Relaxed structures: In0.375Ga0.625As/In0.6875Al0.3125P on In0.25Ga0.75As(110)

Each layer is strained to the substrate's lattice, and an alloy is one quasirandom cell.

Bulk In0.375Ga0.625As, strained in its (110) plane (In0.375Ga0.625As), relaxed in r2SCAN+rVV10:
{"group": "Pm", "cell": {"a": 8.146, "b": 8.266, "c": 11.52, "beta": 90.0}, "sites": [["As", "1a", 0.2501, 0, 0.1255], ["As", "1a", 0.2634, 0, 0.631], ["As", "1a", 0.7376, 0, 0.6147], ["As", "1a", 0.7499, 0, 0.1212], ["As", "1b", 0.2507, 0.5, 0.6416], ["As", "1b", 0.262, 0.5, 0.1345], ["As", "1b", 0.7371, 0.5, 0.1303], ["As", "1b", 0.7508, 0.5, 0.6253], ["As", "2c", 0.001, 0.2501, 0.3583], ["As", "2c", 0.0112, 0.2367, 0.8777], ["As", "2c", 0.4893, 0.2499, 0.8875], ["As", "2c", 0.4977, 0.2374, 0.3682], ["Ga", "1a", 0.0041, 0, 0.0034], ["Ga", "1a", 0.4949, 0, 0.4948], ["Ga", "1a", 0.4961, 0, 0.0042], ["Ga", "1b", 0.4956, 0.5, 0.005], ["Ga", "2c", 0.2536, 0.246, 0.245], ["Ga", "2c", 0.255, 0.2457, 0.7552], ["Ga", "2c", 0.7453, 0.2459, 0.2447], ["In", "1a", 0.006, 0, 0.4945], ["In", "1b", 0.0031, 0.5, 0.0031], ["In", "1b", 0.0067, 0.5, 0.4951], ["In", "1b", 0.4945, 0.5, 0.4952], ["In", "2c", 0.7457, 0.2451, 0.7536]]}

A superlattice of the two layers (10 Al, 32 As, 20 Ga, 34 In and 32 P atoms), relaxed in r2SCAN:
128
Lattice="8.1459 0 0 0 11.52 0 0 0 32.7664" pbc="T T T"
As 2.025 4.347 0.974
In 4.09 5.901 0.97
In 8.119 5.901 1.033
As 2.141 9.994 1.04
As 6.009 9.971 0.962
Ga 4.091 11.468 1.044
In 8.135 11.486 0.976
As 6.108 4.268 1.183
As 4.161 1.324 3.099
In 2.073 2.879 3.101
As 8.145 7.449 3.111
Ga 6.078 8.748 3.104
As 8.054 1.435 3.158
Ga 6.067 2.859 3.189
As 4.085 7.324 3.181
Ga 2.077 8.751 3.167
Ga 8.111 0.009 5.143
As 2.141 4.469 5.143
Ga 4.115 5.862 5.148
Ga 4.107 0.002 5.168
As 5.998 4.287 5.202
In 8.096 5.851 5.155
As 6.108 10.117 5.152
As 2.04 10.179 5.181
As 8.055 1.45 7.114
As 4.092 7.317 7.121
As 4.16 1.344 7.226
In 2.07 2.887 7.189
Ga 6.071 2.862 7.22
As 8.142 7.426 7.219
Ga 2.075 8.743 7.198
Ga 6.086 8.736 7.192
In 8.123 0.007 9.297
As 6.105 4.176 9.304
As 2.029 4.352 9.311
In 4.114 5.86 9.302
In 8.094 5.861 9.29
As 6.015 10.008 9.302
As 2.144 10.061 9.291
Ga 4.112 11.498 9.273
As 4.163 1.328 11.328
As 8.141 7.448 11.346
In 2.075 2.872 11.427
Ga 6.07 2.854 11.385
Ga 6.081 8.747 11.422
Ga 2.078 8.752 11.389
As 8.054 1.44 11.489
As 4.091 7.323 11.477
As 6.008 4.303 13.389
Ga 4.114 5.869 13.448
In 8.102 5.862 13.39
As 2.039 10.16 13.425
Ga 4.108 11.512 13.384
Ga 8.111 0 13.46
As 2.137 4.476 13.458
As 6.108 10.099 13.487
As 4.165 1.411 15.372
As 8.047 1.434 15.441
Ga 6.088 2.896 15.417
As 4.083 7.3 15.441
Ga 2.054 8.717 15.443
In 2.049 2.91 15.522
As 8.144 7.38 15.487
Ga 6.097 8.707 15.544
P 6.106 4.194 17.398
P 2.042 9.988 17.433
In 8.103 5.753 17.519
In 4.104 11.434 17.507
P 2.029 4.318 17.608
In 4.109 5.762 17.579
P 6.093 9.879 17.617
In 8.106 11.432 17.586
P 4.067 1.353 19.58
In 6.111 2.833 19.563
P 8.033 7.235 19.562
In 2.035 8.589 19.566
Al 6.109 8.589 19.633
P 8.143 1.297 19.735
In 2.028 2.837 19.654
P 4.179 7.191 19.7
P 2.141 4.436 21.628
P 6.007 4.398 21.583
Al 4.093 5.811 21.634
In 8.132 5.8 21.631
P 6.212 9.947 21.619
In 4.088 11.379 21.619
Al 8.13 11.394 21.641
P 1.933 10.017 21.687
P 8.137 1.306 23.53
P 4.077 7.282 23.527
P 4.08 1.361 23.643
In 2.034 2.838 23.604
In 6.112 2.835 23.579
P 0 7.343 23.64
Al 2.037 8.602 23.597
Al 6.111 8.599 23.608
In 4.093 5.8 25.639
In 8.128 5.794 25.648
P 2.048 9.917 25.569
In 8.127 11.394 25.649
P 2.028 4.313 25.659
P 6.119 4.273 25.655
P 6.099 9.836 25.661
In 4.094 11.393 25.679
P 4.072 1.348 27.739
In 2.032 2.842 27.716
P 8.042 7.239 27.71
In 2.041 8.588 27.737
Al 6.112 8.59 27.705
P 0.002 1.289 27.79
In 6.114 2.839 27.752
P 4.181 7.189 27.792
P 2.147 4.428 29.703
Al 4.094 5.804 29.723
P 6.211 9.966 29.672
Al 8.129 11.407 29.713
P 6.001 4.384 29.785
In 8.13 5.789 29.775
P 1.934 10.044 29.83
In 4.093 11.392 29.796
P 8.135 1.327 31.588
P 4.078 7.306 31.587
Al 6.098 8.624 31.645
In 2.051 2.808 31.659
Al 2.048 8.627 31.729
In 6.093 2.817 31.783
P 8.139 7.387 31.751
P 4.075 1.304 31.883
